Relaxed structures: SrScCuTe3

One point defect at a time was put into SrScCuTe3: Cu vacancy; Cu-on-Te antisite (3-fold site). The perfect cell has 36 atoms. Its lattice was held, and the atoms relaxed.

SrScCuTe3 (Cmcm), relaxed in r2SCAN:
{"group": "Cmcm", "cell": {"a": 4.26, "b": 14.383, "c": 10.99}, "sites": [["Cu", "4c", 0, 0.4695, 0.75], ["Sc", "4a", 0, 0, 0], ["Sr", "4c", 0, 0.2439, 0.25], ["Te", "4c", 0, 0.076, 0.75], ["Te", "8f", 0, 0.3643, 0.557]]}

A neutral Cu vacancy in SrScCuTe3 (Cmcm), 36-atom cell, relaxed in r2SCAN:
{"group": "Amm2", "cell": {"a": 10.99, "b": 12.78, "c": 14.383}, "sites": [["Cu", "2b", 0.5, 0, 0.8042], ["Cu", "4d", 0, 0.1674, 0.3622], ["Cu", "4e", 0.5, 0.1643, 0.3027], ["Sc", "4c", 0.2502, 0, 0.3326], ["Sc", "8f", 0.2468, 0.1653, 0.8346], ["Sr", "2a", 0, 0, 0.5801], ["Sr", "2b", 0.5, 0, 0.0841], ["Sr", "4d", 0, 0.1651, 0.0754], ["Sr", "4e", 0.5, 0.1674, 0.5914], ["Te", "2a", 0, 0, 0.2571], ["Te", "2b", 0.5, 0, 0.4106], ["Te", "4c", 0.196, 0, 0.9688], ["Te", "4c", 0.3078, 0, 0.6983], ["Te", "4d", 0, 0.1673, 0.757], ["Te", "4e", 0.5, 0.1686, 0.9082], ["Te", "8f", 0.1922, 0.1656, 0.4687], ["Te", "8f", 0.3074, 0.1666, 0.1982]]}

A neutral Cu vacancy in SrScCuTe3 (Cmcm), 36-atom cell, relaxed in PBEsol:
{"group": "Amm2", "cell": {"a": 10.797, "b": 12.585, "c": 14.123}, "sites": [["Cu", "2b", 0.5, 0, 0.803], ["Cu", "4d", 0, 0.1685, 0.3635], ["Cu", "4e", 0.5, 0.1644, 0.3009], ["Sc", "4c", 0.2504, 0, 0.3327], ["Sc", "8f", 0.2478, 0.1661, 0.8344], ["Sr", "2a", 0, 0, 0.5777], ["Sr", "2b", 0.5, 0, 0.085], ["Sr", "4d", 0, 0.1658, 0.0757], ["Sr", "4e", 0.5, 0.1672, 0.5926], ["Te", "2a", 0, 0, 0.2574], ["Te", "2b", 0.5, 0, 0.411], ["Te", "4c", 0.1971, 0, 0.9703], ["Te", "4c", 0.3053, 0, 0.6959], ["Te", "4d", 0, 0.1643, 0.758], ["Te", "4e", 0.5, 0.1688, 0.9088], ["Te", "8f", 0.195, 0.1657, 0.4712], ["Te", "8f", 0.3046, 0.1663, 0.1954]]}

A neutral Cu-on-Te antisite (3-fold site) in SrScCuTe3 (Cmcm), 36-atom cell, relaxed in r2SCAN:
36
Lattice="6.3898 7.1916 0 -6.3898 7.1916 0 0 0 10.9902" pbc="T T T"
Sc -2.191 7.058 0.118
Sc 2.13 7.11 0.067
Sc 0.061 14.249 0.118
Te -0.082 9.01 0.683
Te 4.342 9.01 0.683
Te -4.26 9.088 0.665
Sr 2.13 10.597 2.482
Sr 0.017 3.474 2.775
Te 2.13 6.101 2.839
Cu -4.26 7.671 2.772
Sr -2.147 10.665 2.775
Cu -0.047 7.609 2.891
Cu 4.307 7.609 2.891
Te -2.18 6.027 2.964
Te 0.05 13.219 2.964
Cu -4.26 6.177 4.809
Te -4.26 9.195 4.917
Te 0.11 9.273 4.904
Te 4.15 9.273 4.904
Sc 2.13 7.185 5.588
Sc -1.899 7.342 5.597
Sc 6.159 7.342 5.597
Te 0.001 5.225 6.217
Te 4.259 5.225 6.217
Cu -4.26 6.959 7.073
Te 0.097 0.958 8.348
Sr -2.073 3.611 8.297
Sr 2.13 3.666 8.309
Cu -0.01 6.742 8.331
Cu 4.27 6.742 8.331
Te -2.227 8.15 8.348
Te 2.13 8.27 8.336
Sr -0.057 10.802 8.297
Te -4.26 5.117 10.351
Te -0.01 5.169 10.438
Te 4.27 5.169 10.438

A neutral Cu-on-Te antisite (3-fold site) in SrScCuTe3 (Cmcm), 36-atom cell, relaxed in PBEsol:
36
Lattice="6.2925 7.0613 0 -6.2925 7.0613 0 0 0 10.7972" pbc="T T T"
Sc 2.098 6.972 0.06
Sc -2.149 6.922 0.161
Sc 0.051 13.983 0.161
Te -0.078 8.88 0.637
Te 4.273 8.88 0.637
Te -4.195 8.964 0.621
Sr 2.098 10.405 2.445
Sr 0.025 3.383 2.724
Cu -4.195 7.516 2.683
Sr -2.122 10.445 2.724
Te 2.098 5.988 2.789
Cu -0.051 7.489 2.831
Cu 4.246 7.489 2.831
Te -2.136 5.9 2.937
Te 0.038 12.962 2.937
Cu -4.195 6.043 4.739
Te 0.113 9.151 4.829
Te 4.082 9.151 4.829
Te -4.195 9.003 4.86
Sc 2.098 7.07 5.491
Sc -1.845 7.212 5.525
Sc 6.04 7.212 5.525
Te 0.028 5.091 6.064
Te 4.167 5.091 6.064
Cu -4.195 6.816 7.002
Sr -2.064 3.604 8.095
Sr -0.034 10.665 8.095
Te 0.086 0.939 8.236
Sr 2.098 3.594 8.16
Cu 0.007 6.605 8.163
Cu 4.188 6.605 8.163
Te -2.184 8 8.236
Te 2.098 8.143 8.194
Te -4.195 5.019 10.177
Te -0.014 5.039 10.263
Te 4.209 5.039 10.263
